Relaxed structures from a DFT study of atomic N adsorbed on β-Si3N4(0001) with 6.0 OH and 6.0 NH per nm²

They can include metastable forms and reference structures, such as a clean host or a free molecule. Learned potentials proposed many of the starting structures, and made any amorphous part.

A slab (H36N61O9Si45, net moment 1 μB), relaxed in r2SCAN+rVV10 with the first 60 atoms held:
151
Lattice="13.1581 0 0 -6.5791 11.3953 0 0 0 25" pbc="T T F"
H 10.907 0.976 5
H 6.859 1.361 5
H 1.971 1.461 5
H 4.328 4.775 5
H 0.28 5.159 5
H 8.55 5.26 5
H -2.251 8.573 5
H 6.859 8.957 5
H 1.971 9.058 5
H 4.546 1.866 5.36
H -0.657 2.727 5.36
H 9.268 3.005 5.359
H -2.033 5.664 5.36
H 5.922 6.525 5.36
H 2.689 6.803 5.359
H 4.546 9.463 5.36
H -0.657 10.323 5.36
H -3.89 10.602 5.359
N 8.772 0 6.197
Si 10.487 0.212 6.197
Si 7.731 1.379 6.197
Si 1.52 2.207 6.197
N -0.203 2.392 6.197
N 4.609 2.426 6.197
N 8.752 2.779 6.197
N 2.193 3.798 6.197
Si 3.908 4.011 6.197
Si 1.152 5.177 6.197
Si 8.099 6.006 6.197
N -1.97 6.225 6.197
N 6.376 6.191 6.197
N 2.173 6.577 6.197
N -4.386 7.597 6.197
Si -2.672 7.809 6.197
Si 7.731 8.975 6.197
Si 1.52 9.804 6.197
N -0.203 9.989 6.197
N 4.609 10.023 6.197
N -4.406 10.375 6.197
N 4.386 0 7.649
N 10.985 1.02 7.649
N 1.97 1.372 7.649
N 6.782 1.406 7.649
Si 5.059 1.591 7.649
Si -1.152 2.42 7.649
Si 9.251 3.586 7.649
N -2.193 3.799 7.649
N 4.406 4.818 7.649
N 0.203 5.205 7.649
N 8.549 5.171 7.649
Si -1.52 5.389 7.649
Si 5.427 6.218 7.649
Si 2.672 7.384 7.649
N 4.386 7.597 7.649
N -2.173 8.617 7.649
N 1.97 8.969 7.649
N 6.782 9.003 7.649
Si 5.059 9.188 7.649
Si -1.152 10.017 7.649
Si -3.908 11.183 7.649
Si 10.493 0.202 9.094
Si 7.737 1.383 9.101
Si 1.499 2.216 9.094
N -0.223 2.406 9.095
N 4.622 2.422 9.093
N 8.757 2.785 9.094
N 2.195 3.798 9.116
Si 3.914 4.003 9.099
Si 1.159 5.185 9.097
Si 8.082 5.999 9.1
N -1.961 6.206 9.101
N 6.358 6.193 9.101
N 2.181 6.589 9.097
N -4.38 7.587 9.114
Si -2.664 7.787 9.1
Si 7.743 8.973 9.09
Si 1.522 9.802 9.132
N -0.216 9.991 9.118
N 4.621 10.012 9.096
N -4.406 10.382 9.091
N 2.196 11.392 9.124
N 10.986 1.017 10.532
N 1.906 1.376 10.547
N 0.214 5.196 10.541
N 8.516 5.159 10.547
N 6.812 8.996 10.54
Si -1.237 10.037 10.514
Si -3.954 11.211 10.547
N 4.333 0.032 10.586
N 6.79 1.39 10.551
Si 5.072 1.6 10.554
Si -1.166 2.416 10.557
Si 9.236 3.585 10.563
N 4.411 4.798 10.551
Si -1.5 5.377 10.56
Si 5.414 6.204 10.568
Si 2.676 7.38 10.564
N -2.161 8.586 10.564
N 1.987 8.976 10.59
Si 5.097 9.188 10.552
N 10.955 3.798 10.659
N 4.395 7.603 10.659
N 8.753 2.683 11.946
N 2.152 6.506 11.928
N 4.656 10.103 11.933
Si 10.489 0.245 12
Si 7.722 1.3 12.027
Si 1.521 2.213 12.02
N -0.182 2.422 11.974
N 4.564 2.45 11.958
Si 3.879 4.029 12.021
Si 1.147 5.145 12.011
Si 8.113 5.998 12.013
N -2.002 6.23 11.968
N 6.412 6.207 11.973
Si -2.684 7.798 12.038
Si 7.739 8.934 12.004
N -4.406 10.32 11.955
N 2.185 3.784 12.145
N 8.775 7.577 12.125
N -0.56 10.257 12.12
N 2.213 11.347 12.149
Si 1.841 9.665 12.185
H 4.132 1.832 12.643
H 9.504 2.626 12.633
H -0.481 3.146 12.629
H -2.46 5.606 12.631
H 6.095 6.902 12.648
H -3.653 10.256 12.636
H 2.749 6.655 12.734
H 4.363 9.492 12.693
H -1.312 10.652 12.684
N 0.266 9.52 12.873
H 1.832 0.427 13.25
H 11.834 1.429 13.245
O 10.923 1.101 13.32
O 2.043 1.37 13.318
H 6.09 2.025 13.285
H 8.432 4.22 13.257
O 4.344 4.862 13.341
O 0.173 5.103 13.322
H 5.261 5.168 13.279
O 8.643 5.165 13.313
H -0.54 5.757 13.258
O 2.759 8.867 13.309
O 6.793 8.894 13.337
O 6.787 1.357 13.357
O -2.277 8.598 13.396
H 6.166 9.626 13.379
H -1.325 8.721 13.574
H 2.241 8.64 14.087

A slab (H36N61O9Si45, net moment 1 μB), relaxed in r2SCAN+rVV10 with the first 60 atoms held:
151
Lattice="13.1581 0 0 -6.5791 11.3953 0 0 0 25" pbc="T T F"
H 10.907 0.976 5
H 6.859 1.361 5
H 1.971 1.461 5
H 4.328 4.775 5
H 0.28 5.159 5
H 8.55 5.26 5
H -2.251 8.573 5
H 6.859 8.957 5
H 1.971 9.058 5
H 4.546 1.866 5.36
H -0.657 2.727 5.36
H 9.268 3.005 5.359
H -2.033 5.664 5.36
H 5.922 6.525 5.36
H 2.689 6.803 5.359
H 4.546 9.463 5.36
H -0.657 10.323 5.36
H -3.89 10.602 5.359
N 8.772 0 6.197
Si 10.487 0.212 6.197
Si 7.731 1.379 6.197
Si 1.52 2.207 6.197
N -0.203 2.392 6.197
N 4.609 2.426 6.197
N 8.752 2.779 6.197
N 2.193 3.798 6.197
Si 3.908 4.011 6.197
Si 1.152 5.177 6.197
Si 8.099 6.006 6.197
N -1.97 6.225 6.197
N 6.376 6.191 6.197
N 2.173 6.577 6.197
N -4.386 7.597 6.197
Si -2.672 7.809 6.197
Si 7.731 8.975 6.197
Si 1.52 9.804 6.197
N -0.203 9.989 6.197
N 4.609 10.023 6.197
N -4.406 10.375 6.197
N 4.386 0 7.649
N 10.985 1.02 7.649
N 1.97 1.372 7.649
N 6.782 1.406 7.649
Si 5.059 1.591 7.649
Si -1.152 2.42 7.649
Si 9.251 3.586 7.649
N -2.193 3.799 7.649
N 4.406 4.818 7.649
N 0.203 5.205 7.649
N 8.549 5.171 7.649
Si -1.52 5.389 7.649
Si 5.427 6.218 7.649
Si 2.672 7.384 7.649
N 4.386 7.597 7.649
N -2.173 8.617 7.649
N 1.97 8.969 7.649
N 6.782 9.003 7.649
Si 5.059 9.188 7.649
Si -1.152 10.017 7.649
Si -3.908 11.183 7.649
Si 10.492 0.197 9.098
Si 7.741 1.389 9.097
Si 1.507 2.212 9.099
N -0.22 2.395 9.1
N 4.615 2.411 9.098
N 8.765 2.791 9.099
N 2.192 3.801 9.122
Si 3.913 3.999 9.098
Si 1.159 5.191 9.099
Si 8.083 6.008 9.098
N -1.964 6.208 9.1
N 6.357 6.194 9.1
N 2.185 6.59 9.1
N -4.385 7.596 9.118
Si -2.665 7.796 9.1
Si 7.739 8.985 9.098
Si 1.503 9.805 9.099
N -0.222 9.994 9.101
N 4.614 10.005 9.1
N -4.396 10.389 9.099
N 2.193 11.393 9.118
N 10.989 0.997 10.548
N 6.802 1.424 10.548
N 4.41 4.798 10.549
N 6.798 9.008 10.546
N 1.959 1.383 10.553
Si 5.081 1.587 10.558
Si -1.171 2.407 10.559
Si 9.242 3.607 10.562
N 0.22 5.226 10.552
N 8.518 5.174 10.55
Si -1.503 5.39 10.566
Si 5.413 6.206 10.564
Si 2.664 7.402 10.565
N -2.163 8.593 10.551
N 1.941 8.971 10.551
Si 5.081 9.183 10.563
Si -1.167 10.003 10.565
Si -3.915 11.198 10.564
N 4.387 0.002 10.659
N -2.196 3.802 10.66
N 4.384 7.597 10.665
N -4.429 10.339 11.945
Si 10.474 0.221 12.016
Si 7.735 1.358 12.013
Si 1.52 2.209 12.011
N -0.173 2.425 11.955
N 4.577 2.454 11.955
N 8.758 2.734 11.97
Si 3.892 4.02 12.014
Si 1.148 5.152 12.021
Si 8.114 6.018 12.017
N -2.016 6.249 11.969
N 6.407 6.215 11.973
N 2.178 6.525 11.97
Si -2.695 7.83 12.022
Si 7.73 8.963 12.016
Si 1.538 9.815 12.017
N -0.166 10.018 11.969
N 4.573 10.045 11.965
N 8.774 0 12.144
N 8.767 7.598 12.144
N 2.194 3.79 12.158
H 9.529 2.644 12.632
H -0.497 3.1 12.646
H -2.479 5.629 12.633
H 2.946 6.44 12.636
H 6.107 6.936 12.629
H 4.133 9.423 12.643
H -0.48 10.72 12.638
H 4.23 1.83 12.682
H -3.801 10.441 12.735
H 8.451 4.235 13.241
H 5.264 5.205 13.236
H -0.56 5.757 13.245
O 10.922 1.08 13.33
O 6.762 1.325 13.327
H 11.86 1.321 13.325
H 6.074 2.005 13.285
O 4.352 4.88 13.324
O 0.168 5.12 13.325
O 8.637 5.185 13.32
H 1.863 8.037 13.253
O -2.226 8.676 13.335
O 6.76 8.907 13.329
H -1.308 8.981 13.257
O 2.058 8.985 13.323
H 6.074 9.591 13.306
N 1.714 1.331 13.542
O 3.001 1.079 13.95
H 2.914 0.743 14.853
